Relaxed structures from a DFT study of NH adsorbed on Si-terminated TiSi(210) (axes b < c < a)

They can include metastable forms and reference structures, such as a clean host or a free molecule. Learned potentials proposed many of the starting structures, and made any amorphous part.

A slab (HNSi32Ti32), relaxed in rev-vdW-DF2 with the first 36 atoms held:
66
Lattice="10.9641 0 0 -4.5495 8.8918 0 0 0 22.5" pbc="T T F"
Si -0.157 1.901 6
Si 4.657 3.206 6
Si -2.432 6.347 6
Si 2.382 7.652 6
Ti 2.087 3.151 6.142
Ti 6.984 4.295 6.142
Ti -0.188 7.597 6.142
Ti 4.709 8.741 6.142
Ti 1.447 0.019 6.636
Ti 6.344 1.162 6.636
Ti -0.828 4.465 6.636
Ti 4.069 5.608 6.636
Si 3.774 1.107 6.778
Si 8.588 2.413 6.778
Si 1.499 5.553 6.778
Si 6.313 6.859 6.778
Si 8.401 0.67 8.426
Si 2.251 1.975 8.426
Si 6.126 5.116 8.426
Si -0.024 6.421 8.426
Ti -0.319 1.92 8.568
Ti 4.578 3.064 8.568
Ti -2.594 6.366 8.568
Ti 2.303 7.51 8.568
Ti 7.73 3.234 9.062
Ti 1.663 4.377 9.062
Ti 5.455 7.68 9.062
Ti -0.612 8.823 9.062
Si 6.182 1.181 9.204
Si -0.907 4.322 9.204
Si 3.907 5.627 9.204
Si -3.182 8.768 9.204
Si -0.155 0.744 10.852
Si 3.72 3.885 10.852
Si -2.43 5.19 10.852
Si 1.445 8.331 10.852
Ti 8.234 0.709 11.032
Ti 2.176 1.818 11.033
Ti 5.954 5.14 11.034
Ti -0.105 6.27 11.045
Ti 5.317 1.998 11.51
Ti -0.759 3.137 11.528
Ti 3.046 6.439 11.504
Ti -3.018 7.576 11.502
Si 7.613 3.14 11.642
Si 1.515 4.348 11.624
Si 5.35 7.583 11.605
Si -0.758 8.79 11.626
Ti -2.529 5.118 13.339
Ti -0.286 0.674 13.408
Ti 3.604 3.915 13.35
Si 3.851 8.297 13.402
Ti 1.294 8.356 13.352
Si 1.334 2.744 13.475
Si 6.172 3.916 13.536
Si -0.986 7.182 13.532
Ti 5.591 6.354 13.749
Ti 2.934 0.84 13.764
Ti 7.9 1.891 13.819
Ti 0.69 5.307 13.774
Si 5.243 1.827 14.193
Si -0.902 3.374 14.238
Si 2.976 6.264 14.199
Si -3.238 7.674 14.184
N 9.622 1.782 14.915
H 9.739 1.522 15.899

A slab (HNSi32Ti32), relaxed in rev-vdW-DF2 with the first 36 atoms held:
66
Lattice="10.9641 0 0 -4.5495 8.8918 0 0 0 22.5" pbc="T T F"
Si -0.157 1.901 6
Si 4.657 3.206 6
Si -2.432 6.347 6
Si 2.382 7.652 6
Ti 2.087 3.151 6.142
Ti 6.984 4.295 6.142
Ti -0.188 7.597 6.142
Ti 4.709 8.741 6.142
Ti 1.447 0.019 6.636
Ti 6.344 1.162 6.636
Ti -0.828 4.465 6.636
Ti 4.069 5.608 6.636
Si 3.774 1.107 6.778
Si 8.588 2.413 6.778
Si 1.499 5.553 6.778
Si 6.313 6.859 6.778
Si 8.401 0.67 8.426
Si 2.251 1.975 8.426
Si 6.126 5.116 8.426
Si -0.024 6.421 8.426
Ti -0.319 1.92 8.568
Ti 4.578 3.064 8.568
Ti -2.594 6.366 8.568
Ti 2.303 7.51 8.568
Ti 7.73 3.234 9.062
Ti 1.663 4.377 9.062
Ti 5.455 7.68 9.062
Ti -0.612 8.823 9.062
Si 6.182 1.181 9.204
Si -0.907 4.322 9.204
Si 3.907 5.627 9.204
Si -3.182 8.768 9.204
Si -0.155 0.744 10.852
Si 3.72 3.885 10.852
Si -2.43 5.19 10.852
Si 1.445 8.331 10.852
Ti 8.224 0.693 11.032
Ti 2.174 1.827 11.043
Ti 5.954 5.139 11.035
Ti -0.105 6.267 11.034
Ti 5.33 1.992 11.53
Ti -0.747 3.144 11.507
Ti 3.041 6.444 11.492
Ti -3.022 7.587 11.508
Si 7.634 3.131 11.632
Si 1.514 4.351 11.619
Si 5.358 7.57 11.605
Si -0.757 8.791 11.62
Ti -0.195 0.631 13.348
Ti 3.565 3.978 13.364
Si 6.166 3.95 13.441
Ti -2.486 5.089 13.353
Si 3.948 8.331 13.413
Ti 1.33 8.452 13.398
Si 1.291 2.753 13.529
Si -0.962 7.192 13.526
Ti 2.841 0.802 13.733
Ti 7.821 1.868 13.812
Ti 0.652 5.281 13.759
Ti 5.578 6.348 13.774
Si 5.043 1.928 14.202
Si -0.959 3.188 14.184
Si 2.948 6.322 14.185
Si -3.23 7.612 14.189
N 6.395 1.053 14.971
H 6.373 0.752 15.948
